Relaxed crystal structures

Pt3Bi2Sb (P63/mmc), relaxed in r2SCAN+rVV10:
{"group": "P6_3/mmc", "cell": {"a": 4.294, "c": 16.595}, "sites": [["Pt", "2a", 0, 0, 0], ["Pt", "4e", 0, 0, 0.1688], ["Sb", "2c", "1/3", "2/3", 0.25], ["Bi", "4f", "1/3", "2/3", 0.5851]]}

Pt3Tl2Sb (P6/mmm), relaxed in r2SCAN+rVV10:
{"group": "P6/mmm", "cell": {"a": 5.539, "c": 4.919}, "sites": [["Pt", "3f", 0.5, 0, 0], ["Sb", "1a", 0, 0, 0], ["Tl", "2d", "1/3", "2/3", 0.5]]}

Pt3In2Sb (Cmcm), relaxed in r2SCAN+rVV10:
{"group": "Cmcm", "cell": {"a": 12.39, "b": 7.1, "c": 5.498}, "sites": [["Pt", "4a", 0, 0, 0], ["Pt", "8e", 0.3405, 0, 0], ["In", "8g", 0.1719, 0.1619, 0.25], ["Sb", "4c", 0, 0.6763, 0.25]]}

Pt3Ga2Sb (Cmcm), relaxed in r2SCAN+rVV10:
{"group": "Cmcm", "cell": {"a": 11.522, "b": 6.858, "c": 5.448}, "sites": [["Pt", "4a", 0, 0, 0], ["Pt", "8e", 0.3209, 0, 0], ["Ga", "8g", 0.1644, 0.1744, 0.25], ["Sb", "4c", 0, 0.6675, 0.25]]}

Ir3Sn2Sb (Cmcm), relaxed in r2SCAN+rVV10:
{"group": "Cmcm", "cell": {"a": 11.989, "b": 6.918, "c": 5.579}, "sites": [["Ir", "4a", 0, 0, 0], ["Ir", "8e", 0.3381, 0, 0], ["Sn", "8g", 0.1692, 0.1644, 0.25], ["Sb", "4c", 0, 0.6716, 0.25]]}

Pt3Sn2Sb (Cmcm), relaxed in r2SCAN+rVV10:
{"group": "Cmcm", "cell": {"a": 12.41, "b": 7.176, "c": 5.46}, "sites": [["Pt", "4a", 0, 0, 0], ["Pt", "8e", 0.3344, 0, 0], ["Sn", "8g", 0.1684, 0.1652, 0.25], ["Sb", "4c", 0, 0.671, 0.25]]}

Pt3Ge2Sb (Cmcm), relaxed in r2SCAN+rVV10:
{"group": "Cmcm", "cell": {"a": 11.828, "b": 6.804, "c": 5.427}, "sites": [["Pt", "4a", 0, 0, 0], ["Pt", "8e", 0.3198, 0, 0], ["Ge", "8g", 0.1642, 0.1683, 0.25], ["Sb", "4c", 0, 0.661, 0.25]]}

Pt3Ge2Sb (P21), relaxed in r2SCAN:
{"group": "P2_1", "cell": {"a": 6.782, "b": 5.436, "c": 6.832, "beta": 118.84}, "sites": [["Pt", "2a", 0.0251, 0, 0.4748], ["Pt", "2a", 0.2929, 0.9765, 0.1628], ["Pt", "2a", 0.3762, 0.4764, 0.2156], ["Ge", "2a", 0.0153, 0.2814, 0.1752], ["Ge", "2a", 0.3273, 0.7019, 0.5026], ["Sb", "2a", 0.331, 0.2614, 0.8391]]}

Pt3Pb2Sb (Cmcm), relaxed in r2SCAN+rVV10:
{"group": "Cmcm", "cell": {"a": 12.786, "b": 7.354, "c": 5.503}, "sites": [["Pt", "4a", 0, 0, 0], ["Pt", "8e", 0.3473, 0, 0], ["Pb", "8g", 0.1719, 0.162, 0.25], ["Sb", "4c", 0, 0.677, 0.25]]}

Pt3Bi2Sb (Cmcm), relaxed in r2SCAN+rVV10:
{"group": "Cmcm", "cell": {"a": 12.939, "b": 7.412, "c": 5.522}, "sites": [["Pt", "4a", 0, 0, 0], ["Pt", "8e", 0.3483, 0, 0], ["Bi", "8g", 0.1714, 0.1626, 0.25], ["Sb", "4c", 0, 0.6759, 0.25]]}

Pt3In2Sb (C2/c), relaxed in r2SCAN+rVV10:
{"group": "C2/c", "cell": {"a": 12.266, "b": 7.171, "c": 6.878, "beta": 126.94}, "sites": [["Pt", "4d", 0.25, 0.25, 0.5], ["Pt", "8f", 0.0835, 0.2407, -0.0003], ["In", "8f", 0.3376, 0.0787, 0.2537], ["Sb", "4e", 0, 0.0882, 0.25]]}

Pt3In2Sb (P212121), relaxed in r2SCAN+rVV10:
{"group": "P2_12_12_1", "cell": {"a": 16.334, "b": 5.363, "c": 5.246}, "sites": [["Pt", "4a", 0.0533, 0.2784, 0.1778], ["Pt", "4a", 0.4131, 0.0782, 0.1402], ["Pt", "4a", 0.7322, 0.3203, 0.3173], ["In", "4a", 0.2714, 0.6799, 0.6833], ["In", "4a", 0.9237, 0.924, 0.825], ["Sb", "4a", 0.6065, 0.7009, 0.8621]]}
